Relaxed structures from a DFT study of the I2 stacking fault on (0001) in a random wurtzite Ga0.917Sc0.083N alloy

They can include metastable forms and reference structures, such as a clean host or a free molecule. Learned potentials proposed many of the starting structures, and made any amorphous part.

The alloy (Ga66N72Sc6), relaxed in r2SCAN:
144
Lattice="9.6379 -5.5644 0 0 11.1289 0 1.6063 -0.9274 15.6211" pbc="T T T"
Sc 8.009 0.904 0.241
Ga 3.219 -1.85 0.315
Ga 6.415 -1.899 0.321
Ga 9.647 -1.889 0.31
Ga 1.601 0.927 0.342
Ga 4.787 0.923 0.331
Ga 3.206 3.716 0.339
Ga 6.397 3.732 0.308
Ga 9.662 3.766 0.31
Ga 1.668 6.495 0.294
Ga 4.821 6.495 0.33
Ga 8.022 6.486 0.311
N 1.714 6.457 2.229
N 3.213 -1.85 2.278
N 6.415 -1.876 2.283
N 9.641 -1.849 2.274
N 1.605 0.948 2.297
N 4.813 0.908 2.28
N 7.953 0.877 2.304
N 3.225 3.7 2.297
N 6.422 3.705 2.278
N 9.641 3.831 2.254
N 4.843 6.484 2.284
N 8.01 6.502 2.262
Ga 9.612 -3.712 2.89
Ga 8.015 -0.955 2.933
Ga 1.621 -0.894 2.926
Ga 4.822 -0.936 2.921
Ga 3.229 1.843 2.906
Ga 6.395 1.847 2.928
Sc 9.654 1.868 2.905
Ga 1.627 4.643 2.898
Ga 4.822 4.635 2.926
Ga 8.014 4.662 2.913
Ga 3.255 7.418 2.907
Ga 6.426 7.414 2.925
N 9.545 -3.741 4.827
N 1.605 4.745 4.849
N 1.612 -0.925 4.893
N 4.831 -0.945 4.883
N 8.032 -0.931 4.899
N 3.289 1.802 4.857
N 6.424 1.847 4.889
N 4.818 4.632 4.889
N 8.014 4.621 4.885
N 3.238 7.431 4.863
N 6.414 7.412 4.884
N 9.634 1.887 4.99
Ga 4.829 -2.785 5.523
Ga 8.004 -2.787 5.527
Ga 3.237 -0.02 5.531
Ga 6.42 -0.005 5.527
Ga 9.63 0.024 5.547
Sc 1.598 2.789 5.518
Ga 4.83 2.772 5.527
Ga 3.225 5.592 5.518
Ga 6.42 5.565 5.523
Ga 9.617 5.571 5.49
Ga 1.647 8.341 5.53
Ga 8 2.777 5.554
N 9.641 -5.448 7.439
N 4.845 -2.79 7.48
N 8.031 -2.761 7.491
N 3.214 -0.003 7.502
N 6.4 -0.017 7.489
N 9.646 -0.009 7.505
N 7.932 2.737 7.521
N 4.783 2.774 7.489
N 3.23 5.555 7.485
N 6.425 5.577 7.48
N 1.727 8.29 7.469
N 1.605 2.808 7.585
Ga 8.026 -4.609 8.122
Ga 3.261 -1.866 8.133
Ga 6.425 -1.863 8.127
Ga 4.815 0.929 8.149
Ga 8.013 0.877 8.124
Ga 1.614 0.953 8.146
Ga 6.363 3.726 8.117
Sc 9.673 3.725 8.091
Ga 1.631 6.468 8.138
Ga 4.821 6.496 8.131
Ga 9.628 -1.85 8.173
Ga 3.211 3.723 8.157
N 3.238 -1.86 10.089
N 6.419 -1.894 10.08
N 9.634 -1.873 10.128
N 8.042 0.806 10.067
N 1.611 0.937 10.097
N 4.822 0.932 10.13
N 3.187 3.73 10.105
N 6.32 3.78 10.053
N 9.727 3.76 10.139
N 1.602 6.489 10.107
N 4.801 6.51 10.09
N 8.032 6.485 10.085
Ga 4.821 -2.784 10.74
Ga 8.025 -2.797 10.734
Ga 6.438 -0.059 10.714
Ga 3.19 -0.017 10.721
Ga 1.609 2.778 10.733
Ga 4.784 2.824 10.727
Sc 8.008 2.777 10.704
Ga 3.212 5.575 10.744
Ga 6.401 5.595 10.725
Ga 9.652 -5.535 10.756
Ga 9.652 -0.031 10.763
Ga 1.644 8.348 10.751
N 4.822 -2.776 12.698
N 8.036 -2.811 12.685
N 3.115 -0.056 12.661
N 6.515 -0.072 12.653
N 1.621 2.769 12.691
N 4.817 2.898 12.669
N 3.217 5.588 12.7
N 6.429 5.589 12.685
N 9.618 5.569 12.711
N 1.603 8.338 12.707
N 9.663 -0.009 12.751
N 8.017 2.793 12.77
Ga 6.451 -1.885 13.338
Ga 9.641 -1.905 13.317
Ga 1.581 0.915 13.343
Sc 4.818 0.928 13.294
Ga 8.029 0.927 13.335
Ga 3.202 3.74 13.333
Ga 9.638 3.712 13.343
Ga 4.83 6.503 13.333
Ga 8.025 6.486 13.343
Ga 3.203 9.259 13.338
Ga 6.418 3.755 13.357
Ga 1.637 6.51 13.351
N 9.633 -1.996 15.256
N 6.435 -1.859 15.3
N 3.239 -1.832 15.293
N 1.609 0.9 15.303
N 7.916 0.981 15.272
N 3.207 3.708 15.293
N 6.398 3.733 15.313
N 9.634 3.709 15.299
N 4.856 6.507 15.286
N 8.021 6.466 15.296
N 1.707 6.555 15.31
N 4.795 0.934 15.369

The alloy (Ga66N72Sc6), relaxed in r2SCAN:
144
Lattice="9.6379 -5.5644 0 0 11.1289 0 -1.6063 -0.9274 15.6197" pbc="T T T"
Sc 8.003 0.906 0.219
Ga 8.028 -4.638 0.321
Ga 3.219 -1.853 0.318
Ga 6.412 -1.895 0.318
Ga 1.606 0.923 0.335
Ga 4.782 0.928 0.344
Ga 0.01 3.671 0.316
Ga 3.205 3.714 0.341
Ga 6.397 3.737 0.311
Ga 1.67 6.484 0.305
Ga 4.814 6.492 0.324
Ga 0.026 9.334 0.309
N 1.716 6.429 2.246
N 8.024 -4.611 2.28
N 3.214 -1.859 2.283
N 6.411 -1.865 2.277
N 1.618 0.936 2.283
N 4.803 0.919 2.3
N 7.936 0.896 2.272
N 0.001 3.709 2.282
N 3.225 3.695 2.297
N 6.424 3.718 2.28
N 4.827 6.478 2.272
N 0.006 9.403 2.251
Ga 6.405 -3.714 2.895
Ga 1.624 -0.899 2.927
Ga 4.819 -0.93 2.925
Ga 8.012 -0.929 2.906
Ga 0.015 1.844 2.907
Ga 3.211 1.851 2.922
Ga 6.392 1.862 2.931
Ga 1.626 4.612 2.924
Ga 4.817 4.634 2.924
Ga 8.021 4.673 2.914
Sc 0.016 7.43 2.867
Ga 3.247 7.411 2.92
N 6.335 -3.74 4.832
N 1.622 -0.944 4.889
N 4.822 -0.922 4.889
N 8.035 -0.832 4.858
N 0.078 1.797 4.854
N 3.218 1.842 4.883
N 6.414 1.883 4.9
N 1.605 4.627 4.89
N 4.805 4.621 4.89
N 8.029 4.639 4.885
N 0.028 7.428 4.94
N 3.205 7.416 4.882
Ga 4.795 -2.779 5.522
Sc 8.028 -2.783 5.526
Ga 0.02 -0.026 5.527
Ga 3.211 -0.004 5.53
Ga 6.423 0.03 5.521
Ga 1.623 2.765 5.523
Ga 4.794 2.773 5.533
Ga 8.054 2.774 5.521
Ga 0.014 5.583 5.541
Ga 3.209 5.566 5.52
Ga 6.403 5.573 5.494
Ga 1.623 8.345 5.544
N 6.429 5.686 7.441
N 4.82 -2.755 7.488
N -0.001 -0.005 7.499
N 3.191 -0.017 7.491
N 6.436 0 7.486
N 4.729 2.734 7.502
N 8.129 2.727 7.467
N 1.575 2.77 7.486
N 0.019 5.548 7.503
N 3.215 5.578 7.478
N 1.637 8.341 7.496
N 8.034 -2.756 7.592
Ga 8.04 -4.611 8.148
Ga 3.216 -1.86 8.134
Ga 1.602 0.926 8.147
Ga 4.804 0.879 8.119
Ga 8.055 0.905 8.138
Ga 3.157 3.723 8.108
Sc 6.453 3.733 8.098
Ga 1.61 6.495 8.136
Ga 4.814 6.527 8.121
Ga 0.04 9.258 8.129
Ga 6.418 -1.842 8.168
Ga 0.004 3.718 8.163
N 3.111 3.778 10.046
N 8.035 -4.628 10.098
N 3.208 -1.893 10.084
N 6.421 -1.87 10.126
N 4.831 0.807 10.064
N 1.608 0.93 10.128
N 8.025 0.924 10.108
N -0.024 3.728 10.109
N 6.511 3.76 10.146
N 1.589 6.508 10.094
N 4.819 6.487 10.085
N 0.021 9.266 10.086
Ga 4.813 -2.796 10.736
Ga 8.034 -2.786 10.732
Ga 3.226 -0.058 10.712
Ga -0.023 -0.019 10.72
Ga 1.574 2.823 10.725
Sc 4.795 2.776 10.709
Ga -0.001 5.574 10.744
Ga 3.19 5.594 10.725
Ga 1.608 8.345 10.738
Ga 6.439 -0.03 10.766
Ga 8.067 2.782 10.753
Ga 6.437 5.595 10.758
N 4.823 -2.811 12.688
N 8.047 -2.796 12.69
N -0.097 -0.058 12.66
N 3.302 -0.071 12.65
N 8.027 2.773 12.71
N 1.605 2.898 12.667
N 0.004 5.586 12.701
N 3.217 5.588 12.686
N 6.405 5.57 12.712
N 1.61 8.353 12.696
N 6.449 -0.008 12.758
N 4.805 2.794 12.773
Ga 8.007 -4.65 13.342
Ga 3.237 -1.882 13.338
Ga 6.43 -1.908 13.318
Sc 1.606 0.928 13.292
Ga 4.811 0.929 13.336
Ga -0.011 3.738 13.332
Ga 6.425 3.715 13.346
Ga 1.615 6.503 13.332
Ga 4.813 6.486 13.346
Ga -0.009 9.257 13.337
Ga 8.065 0.945 13.356
Ga 3.204 3.755 13.357
N 8.038 -4.666 15.302
N 6.423 -2.001 15.256
N 3.22 -1.855 15.301
N 4.694 0.987 15.272
N -0.006 3.703 15.292
N 3.183 3.731 15.311
N 6.421 3.714 15.303
N 1.637 6.505 15.285
N 4.808 6.464 15.302
N -1.5 6.554 15.318
N 0.029 9.294 15.289
N 1.583 0.934 15.364

The alloy (Ga66N72Sc6), relaxed in r2SCAN:
144
Lattice="9.6379 -5.5644 0 0 11.1289 0 0 1.8548 15.6182" pbc="T T T"
Sc 8.002 0.901 0.23
Ga 6.406 -1.905 0.311
Ga 1.602 0.929 0.345
Ga 4.781 0.926 0.344
Ga 0.01 3.671 0.314
Ga 3.212 3.71 0.331
Ga 6.4 3.735 0.312
Ga 1.671 6.484 0.309
Ga 4.82 6.494 0.337
Ga 8.027 6.493 0.326
Ga 0.024 9.341 0.304
Ga 3.218 9.274 0.316
N 0.003 9.423 2.24
N 6.393 -1.886 2.263
N 4.803 0.914 2.3
N 7.944 0.88 2.29
N 1.609 0.953 2.299
N 0.002 3.711 2.278
N 3.241 3.689 2.279
N 6.431 3.711 2.281
N 1.717 6.431 2.253
N 4.839 6.482 2.293
N 8.023 6.522 2.286
N 3.21 9.267 2.277
Ga 9.636 -3.703 2.927
Ga 7.989 -0.962 2.892
Ga 4.815 -0.938 2.918
Ga 3.216 1.854 2.926
Ga 6.395 1.854 2.933
Ga 1.645 4.601 2.903
Ga 4.824 4.631 2.921
Ga 8.019 4.679 2.918
Ga 3.249 7.411 2.927
Ga 6.421 7.414 2.931
Sc 0.015 7.456 2.854
Ga 1.627 10.237 2.915
N 7.938 -0.969 4.831
N 9.636 -3.709 4.891
N 4.808 -0.934 4.879
N 3.221 1.84 4.89
N 6.419 1.867 4.898
N 1.682 4.581 4.853
N 4.824 4.624 4.88
N 8.024 4.661 4.889
N 3.218 7.415 4.891
N 6.412 7.4 4.896
N 0.008 7.518 4.922
N 1.634 10.21 4.868
Ga 8.01 -2.78 5.5
Ga 3.223 -0.003 5.523
Ga 6.398 0.002 5.516
Sc 9.629 -0.006 5.541
Ga 1.624 2.758 5.53
Ga 4.808 2.78 5.533
Ga 8.022 2.814 5.539
Ga 3.229 5.551 5.519
Ga 6.403 5.551 5.53
Ga 4.82 8.349 5.526
Ga 1.631 8.375 5.543
Ga 0.029 11.115 5.5
N 8.037 -2.665 7.446
N 0.107 11.065 7.447
N 3.238 -0.009 7.48
N 6.426 0.026 7.485
N 1.604 2.777 7.502
N 4.792 2.767 7.494
N 8.034 2.787 7.499
N 6.337 5.515 7.5
N 3.181 5.554 7.484
N 1.634 8.341 7.504
N 4.824 8.361 7.482
N 0.001 5.589 7.604
Ga 6.423 -1.821 8.122
Ga 1.646 0.91 8.123
Ga 4.818 0.92 8.126
Ga 3.205 3.71 8.149
Ga 6.404 3.663 8.125
Ga 4.765 6.505 8.107
Sc 8.067 6.507 8.092
Ga 0.024 9.25 8.137
Ga 3.222 9.28 8.139
Ga 8.021 0.942 8.17
Ga 0.008 3.734 8.154
Ga 1.61 6.506 8.161
N 4.718 6.561 10.045
N 6.426 -1.858 10.085
N 1.627 0.919 10.082
N 4.812 0.89 10.079
N 8.027 0.914 10.128
N 6.435 3.592 10.069
N 0.004 3.72 10.102
N 3.213 3.714 10.13
N 9.632 3.709 10.107
N 1.583 6.514 10.108
N 8.12 6.542 10.141
N 3.197 9.293 10.096
Ga 3.214 0 10.738
Ga 6.418 -0.012 10.735
Ga 4.831 2.724 10.711
Ga 1.583 2.763 10.719
Ga 0.003 5.563 10.731
Ga 3.18 5.608 10.726
Sc 6.402 5.561 10.709
Ga 1.606 8.359 10.744
Ga 4.797 8.377 10.724
Ga 8.044 -2.752 10.756
Ga 8.045 2.754 10.766
Ga 0.037 11.129 10.754
N 4.909 2.711 12.649
N 8.011 -2.777 12.709
N 3.215 0.006 12.697
N 6.428 -0.029 12.687
N 1.508 2.724 12.658
N 0.015 5.551 12.69
N 9.634 5.555 12.712
N 3.212 5.681 12.668
N 1.61 8.37 12.702
N 4.823 8.37 12.684
N 8.056 2.774 12.758
N 6.411 5.575 12.773
Ga 6.419 -1.863 13.343
Ga 9.613 -1.868 13.341
Ga 1.598 0.913 13.338
Ga 4.842 0.9 13.336
Ga 8.035 0.875 13.317
Sc 3.211 3.709 13.289
Ga 6.418 3.711 13.336
Ga 1.595 6.522 13.332
Ga 8.031 6.498 13.345
Ga 3.223 9.284 13.334
Ga 4.813 6.539 13.357
Ga 0.033 9.292 13.359
N 6.415 -1.888 15.296
N 8.026 0.78 15.256
N 4.824 0.926 15.297
N 1.636 0.952 15.291
N 0.004 3.681 15.3
N 6.303 3.766 15.274
N 1.601 6.486 15.292
N 4.794 6.517 15.311
N 8.026 6.499 15.3
N 0.103 9.337 15.324
N 3.247 9.285 15.288
N 3.188 3.712 15.361

The alloy (Ga66N72Sc6), relaxed in r2SCAN:
144
Lattice="9.6379 -5.5644 0 0 11.1289 0 -1.6063 0.9274 15.6204" pbc="T T T"
Sc 8.008 0.904 0.228
Ga 3.217 -1.85 0.311
Ga 6.409 -1.9 0.314
Ga 1.609 0.925 0.332
Ga 4.779 0.925 0.337
Ga 0.011 3.675 0.331
Ga 3.21 3.712 0.333
Ga 6.399 3.735 0.307
Ga 1.669 6.492 0.297
Ga 4.82 6.497 0.333
Ga 8.024 6.491 0.318
Ga 0.027 9.333 0.31
N 1.715 6.446 2.234
N 8.018 -4.618 2.273
N 6.398 -1.877 2.27
N 1.621 0.939 2.281
N 4.796 0.913 2.291
N 7.943 0.883 2.282
N 0.005 3.716 2.312
N 3.241 3.696 2.284
N 6.427 3.71 2.274
N 4.841 6.489 2.289
N 3.206 9.276 2.272
N 0.005 9.398 2.251
Ga 6.427 -3.709 2.927
Ga 1.619 -0.896 2.928
Ga 4.809 -0.936 2.919
Ga 7.981 -0.942 2.915
Ga 0.007 1.829 2.896
Ga 6.388 1.849 2.917
Ga 3.213 1.856 2.925
Ga 1.662 4.634 2.906
Ga 4.83 4.638 2.924
Ga 8.02 4.666 2.912
Sc 0.011 7.428 2.885
Ga 3.246 7.421 2.91
N 0.02 1.751 4.829
N 6.429 -3.711 4.886
N 4.794 -0.935 4.877
N 7.93 -0.887 4.861
N 3.214 1.858 4.887
N 6.399 1.853 4.87
N 4.843 4.643 4.885
N 8.022 4.621 4.878
N 1.713 4.698 4.852
N 3.214 7.442 4.862
N 1.608 10.188 4.89
N -0.012 7.42 4.958
Ga 6.387 -1.855 5.526
Ga 1.623 0.906 5.523
Ga 4.812 0.913 5.511
Ga 7.995 0.941 5.532
Sc 0.01 3.711 5.482
Ga 3.25 3.715 5.526
Ga 6.426 3.685 5.504
Ga 1.624 6.521 5.528
Ga 4.801 6.505 5.497
Ga 8.049 6.478 5.49
Ga -0.007 9.28 5.542
Ga 3.204 9.272 5.522
N 8.139 -4.57 7.435
N 4.73 6.54 7.445
N 6.418 -1.863 7.49
N 1.634 0.941 7.491
N 4.814 0.885 7.467
N 8.018 0.908 7.497
N 6.427 3.609 7.455
N 3.224 3.708 7.497
N 1.577 6.509 7.48
N -0.012 9.288 7.502
N 3.191 9.277 7.482
N 0.027 3.731 7.569
Ga 8.05 -2.754 8.134
Ga 0.035 0.016 8.122
Ga 3.214 -0.014 8.119
Ga 6.419 -0.013 8.136
Ga 4.823 2.724 8.105
Ga 8.034 2.754 8.135
Ga -0.009 5.582 8.144
Ga 3.169 5.585 8.101
Sc 6.449 5.58 8.088
Ga 1.592 8.354 8.129
Ga 4.792 8.361 8.122
Ga 1.623 2.786 8.166
N 3.129 5.625 10.046
N 8.029 -2.769 10.089
N 0.018 0 10.082
N 3.211 -0.039 10.074
N 6.428 -0.022 10.103
N 4.839 2.671 10.057
N 1.619 2.782 10.146
N 8.027 2.782 10.106
N -0.029 5.591 10.097
N 6.502 5.611 10.146
N 4.816 8.339 10.085
N 1.588 8.363 10.09
Ga 1.607 -0.926 10.732
Ga 4.818 -0.943 10.728
Ga 8.036 -0.93 10.735
Ga -0.026 1.844 10.721
Ga 3.238 1.795 10.712
Sc 4.799 4.627 10.745
Ga 1.574 4.684 10.718
Ga -0.003 7.432 10.745
Ga 3.189 7.445 10.724
Ga 6.437 -3.681 10.756
Ga 6.441 1.819 10.756
Ga 8.065 4.641 10.751
N 4.826 -0.955 12.683
N 1.61 -0.919 12.692
N 8.047 -0.94 12.69
N -0.101 1.801 12.66
N 3.309 1.783 12.65
N 8.027 4.629 12.707
N 1.604 4.759 12.664
N 0.004 7.443 12.702
N 3.216 7.444 12.684
N 6.406 7.425 12.712
N 6.451 1.843 12.751
N 4.805 4.647 12.798
Ga 8.006 -2.792 13.347
Ga 6.43 -0.053 13.32
Ga 3.239 -0.029 13.333
Sc 1.608 2.785 13.279
Ga 4.816 2.777 13.344
Ga -0.012 5.595 13.335
Ga 4.813 8.341 13.341
Ga 1.617 8.36 13.33
Ga -0.01 11.114 13.333
Ga 8.063 2.801 13.351
Ga 3.201 5.615 13.363
Ga 6.43 5.572 13.351
N 8.037 -2.806 15.309
N 6.424 -0.148 15.261
N 0.027 0.022 15.286
N 3.22 -0.002 15.295
N 4.699 2.836 15.278
N -0.007 5.559 15.297
N 3.186 5.592 15.315
N 6.424 5.569 15.305
N 4.808 8.318 15.295
N -1.503 8.411 15.311
N 1.642 8.361 15.284
N 1.584 2.79 15.353

The alloy (Ga66N72Sc6), relaxed in r2SCAN:
144
Lattice="9.6379 -5.5644 0 0 11.1289 0 0 -1.8548 15.6196" pbc="T T T"
Sc 8.007 0.906 0.231
Ga 8.025 -4.638 0.319
Ga 3.22 -1.852 0.312
Ga 6.407 -1.902 0.312
Ga 1.606 0.928 0.335
Ga 4.78 0.926 0.34
Ga 0.011 3.672 0.331
Ga 3.209 3.713 0.332
Ga 6.399 3.735 0.307
Ga 1.67 6.493 0.299
Ga 4.819 6.499 0.331
Ga 0.027 9.332 0.311
N 1.718 6.451 2.237
N 8.018 -4.619 2.273
N 3.213 -1.856 2.272
N 6.394 -1.88 2.266
N 1.617 0.946 2.284
N 4.798 0.917 2.295
N 7.941 0.888 2.287
N 0.004 3.709 2.313
N 3.236 3.697 2.281
N 6.426 3.712 2.274
N 4.839 6.493 2.284
N 0.008 9.399 2.254
Ga 6.425 -3.713 2.926
Ga 1.63 -0.892 2.915
Ga 4.812 -0.931 2.923
Ga 7.978 -0.946 2.9
Ga -0.001 1.824 2.913
Ga 3.212 1.859 2.925
Ga 6.387 1.856 2.928
Ga 1.655 4.637 2.903
Ga 4.824 4.644 2.911
Ga 8.021 4.667 2.912
Sc 0.014 7.429 2.889
Ga 3.251 7.421 2.925
N 7.924 -0.897 4.836
N 1.695 4.702 4.846
N 6.426 -3.72 4.883
N 1.636 -0.932 4.867
N 4.803 -0.921 4.883
N 0.001 1.736 4.857
N 3.212 1.864 4.887
N 6.401 1.872 4.89
N 8.026 4.617 4.878
N 4.825 4.652 4.861
N 3.227 7.441 4.888
N 9.635 1.857 4.965
Ga 8.02 -4.67 5.524
Ga 6.389 -1.866 5.515
Sc 9.634 -1.858 5.477
Ga 3.22 -1.848 5.529
Ga 1.627 0.905 5.525
Ga 4.812 0.928 5.527
Ga 7.999 0.921 5.509
Ga 3.235 3.726 5.507
Ga 6.404 3.724 5.5
Ga 1.63 6.517 5.544
Ga 4.817 6.491 5.518
Ga 0.029 9.3 5.509
N 6.341 3.757 7.449
N 0.112 9.351 7.449
N 8.028 -4.644 7.489
N 6.416 -1.9 7.471
N 3.238 -1.845 7.493
N 8.022 0.82 7.464
N 1.634 0.947 7.492
N 4.823 0.923 7.495
N 3.181 3.724 7.463
N 1.603 6.494 7.505
N 4.8 6.491 7.478
N 9.631 -1.873 7.561
Ga 4.816 -2.801 8.12
Ga 6.42 -0.061 8.109
Ga 0.026 0.036 8.121
Ga 3.221 0.003 8.147
Ga 1.607 2.789 8.14
Ga 4.775 2.801 8.095
Sc 8.061 2.797 8.085
Ga 3.204 5.564 8.129
Ga 6.402 5.579 8.121
Ga 1.641 8.358 8.122
Ga 8.022 -2.795 8.151
Ga 0 5.541 8.153
N 4.735 2.842 10.04
N 4.814 -2.823 10.075
N 8.028 -2.806 10.115
N 6.439 -0.111 10.06
N 0.005 0.022 10.079
N 3.217 0.002 10.13
N 9.632 0.006 10.12
N 1.586 2.795 10.094
N 8.111 2.831 10.144
N 3.196 5.576 10.09
N 6.424 5.559 10.085
N 1.623 8.345 10.082
Ga 6.419 -3.726 10.734
Ga 4.837 -0.987 10.707
Ga 1.58 -0.939 10.716
Sc 6.408 1.846 10.743
Ga 0.005 1.854 10.735
Ga 3.186 1.897 10.72
Ga 1.603 4.643 10.74
Ga 4.798 4.66 10.723
Ga 8.048 4.67 10.748
Ga 3.211 7.417 10.732
Ga 8.044 -0.962 10.76
Ga 0.034 7.426 10.758
N 4.911 -0.999 12.646
N 6.431 -3.738 12.687
N 1.506 -0.983 12.657
N 0.016 1.843 12.691
N 9.634 1.848 12.712
N 3.213 1.974 12.665
N 8.015 4.643 12.706
N 1.611 4.657 12.698
N 4.824 4.659 12.683
N 3.215 7.425 12.692
N 8.056 -0.939 12.754
N 6.412 1.865 12.796
Ga 9.613 -5.575 13.344
Ga 4.843 -2.811 13.333
Ga 8.036 -2.835 13.322
Sc 3.213 0 13.282
Ga 6.42 -0.005 13.342
Ga 1.596 2.811 13.335
Ga 3.223 5.575 13.327
Ga 6.42 5.557 13.339
Ga 1.598 8.332 13.336
Ga 4.809 2.831 13.363
Ga 8.036 2.791 13.35
Ga 0.032 5.581 13.35
N 8.03 -2.929 15.264
N 1.635 -2.759 15.289
N 4.825 -2.782 15.295
N 0.005 -0.025 15.306
N 6.304 0.054 15.276
N 1.598 2.778 15.297
N 4.792 2.81 15.315
N 8.031 2.787 15.305
N 6.415 5.535 15.292
N 0.104 5.628 15.311
N 3.248 5.579 15.28
N 3.19 0.007 15.355

The alloy (Ga66N72Sc6), relaxed in r2SCAN:
144
Lattice="9.6379 -5.5644 0 0 11.1289 0 1.6063 0.9274 15.6185" pbc="T T T"
Sc 8.005 0.904 0.227
Ga 6.407 -1.899 0.312
Ga 9.649 -1.891 0.335
Ga 1.607 0.926 0.338
Ga 4.782 0.926 0.339
Ga 3.211 3.715 0.333
Ga 6.399 3.736 0.307
Ga 9.664 3.769 0.311
Ga 1.671 6.49 0.299
Ga 4.818 6.497 0.331
Ga 8.024 6.491 0.319
Ga 3.218 9.278 0.315
N 1.721 6.444 2.236
N 6.393 -1.873 2.266
N 9.642 -1.852 2.319
N 1.619 0.943 2.29
N 4.803 0.917 2.292
N 7.938 0.885 2.282
N 3.244 3.701 2.282
N 6.428 3.712 2.274
N 9.643 3.835 2.253
N 4.838 6.489 2.285
N 8.015 6.511 2.274
N 3.208 9.275 2.276
Ga 9.636 -3.739 2.91
Ga 4.808 -0.929 2.925
Ga 7.977 -0.942 2.909
Ga 3.22 1.862 2.914
Ga 6.39 1.857 2.929
Sc 9.652 1.859 2.873
Ga 1.663 4.633 2.91
Ga 4.833 4.641 2.924
Ga 8.02 4.666 2.915
Ga 3.249 7.42 2.921
Ga 6.42 7.423 2.917
Ga 1.62 10.231 2.926
N 9.637 -3.828 4.852
N 4.789 -0.918 4.887
N 7.921 -0.892 4.851
N 9.639 1.829 4.94
N 3.23 1.871 4.868
N 6.408 1.872 4.89
N 4.849 4.648 4.883
N 8.027 4.617 4.881
N 1.714 4.689 4.856
N 3.22 7.439 4.88
N 6.411 7.428 4.867
N 1.61 10.185 4.886
Ga 6.379 -1.853 5.521
Sc 9.638 -1.856 5.474
Ga 1.646 0.916 5.491
Ga 4.818 0.935 5.525
Ga 8.002 0.932 5.52
Ga 3.26 3.72 5.523
Ga 6.429 3.71 5.531
Ga 9.637 3.687 5.519
Ga 1.633 6.507 5.541
Ga 4.813 6.5 5.51
Ga 7.998 6.474 5.497
Ga 3.206 9.275 5.53
N 1.721 0.993 7.436
N 7.939 6.542 7.447
N 6.399 -1.854 7.482
N 4.844 0.937 7.49
N 8.022 0.887 7.479
N 9.637 3.621 7.47
N 3.243 3.727 7.491
N 6.433 3.709 7.499
N 1.608 6.475 7.501
N 4.782 6.507 7.463
N 3.2 9.276 7.492
N 9.637 -1.86 7.558
Ga 8.002 -2.767 8.136
Ga 3.25 0.007 8.118
Ga 6.423 -0.016 8.121
Ga 8.032 2.729 8.11
Ga 1.64 2.809 8.131
Ga 4.831 2.784 8.146
Ga 3.209 5.57 8.127
Ga 6.376 5.587 8.096
Sc 9.664 5.591 8.091
Ga 1.607 8.321 8.138
Ga 4.802 8.347 8.127
Ga 9.635 -0.002 8.152
N 6.337 5.626 10.041
N 8.023 -2.791 10.097
N 3.231 -0.006 10.079
N 6.421 -0.04 10.076
N 9.641 -0.012 10.116
N 8.048 2.675 10.061
N 1.619 2.795 10.088
N 4.824 2.782 10.128
N 3.185 5.579 10.083
N 9.717 5.614 10.149
N 1.6 8.346 10.108
N 4.797 8.357 10.088
Ga 4.818 -0.931 10.732
Ga 8.03 -0.941 10.731
Ga 3.192 1.838 10.721
Ga 6.445 1.797 10.706
Ga 1.611 4.633 10.734
Sc 8.011 4.632 10.742
Ga 4.787 4.679 10.714
Ga 3.207 7.424 10.738
Ga 6.398 7.443 10.727
Ga 9.655 -3.676 10.753
Ga 9.651 1.825 10.764
Ga 1.64 10.204 10.753
N 6.518 1.784 12.646
N 9.622 -3.702 12.709
N 8.039 -0.954 12.685
N 4.822 -0.922 12.691
N 3.115 1.799 12.661
N 1.623 4.624 12.69
N 4.817 4.756 12.66
N 3.216 7.439 12.697
N 6.428 7.442 12.685
N 1.603 10.193 12.709
N 9.663 1.845 12.757
N 8.018 4.649 12.795
Ga 8.026 -2.788 13.339
Ga 9.644 -0.053 13.321
Ga 3.205 -0.015 13.336
Ga 6.45 -0.028 13.331
Ga 1.583 2.772 13.346
Sc 4.821 2.784 13.284
Ga 8.027 2.779 13.341
Ga 3.202 5.593 13.334
Ga 9.643 5.573 13.349
Ga 4.828 8.358 13.329
Ga 6.414 5.613 13.361
Ga 1.64 8.364 13.352
N 8.02 -2.811 15.293
N 9.637 -0.148 15.262
N 3.24 0.022 15.289
N 6.43 0 15.293
N 1.612 2.758 15.309
N 7.909 2.837 15.274
N 3.205 5.559 15.296
N 6.398 5.592 15.312
N 9.637 5.569 15.303
N 1.71 8.41 15.314
N 4.853 8.362 15.282
N 4.796 2.789 15.358
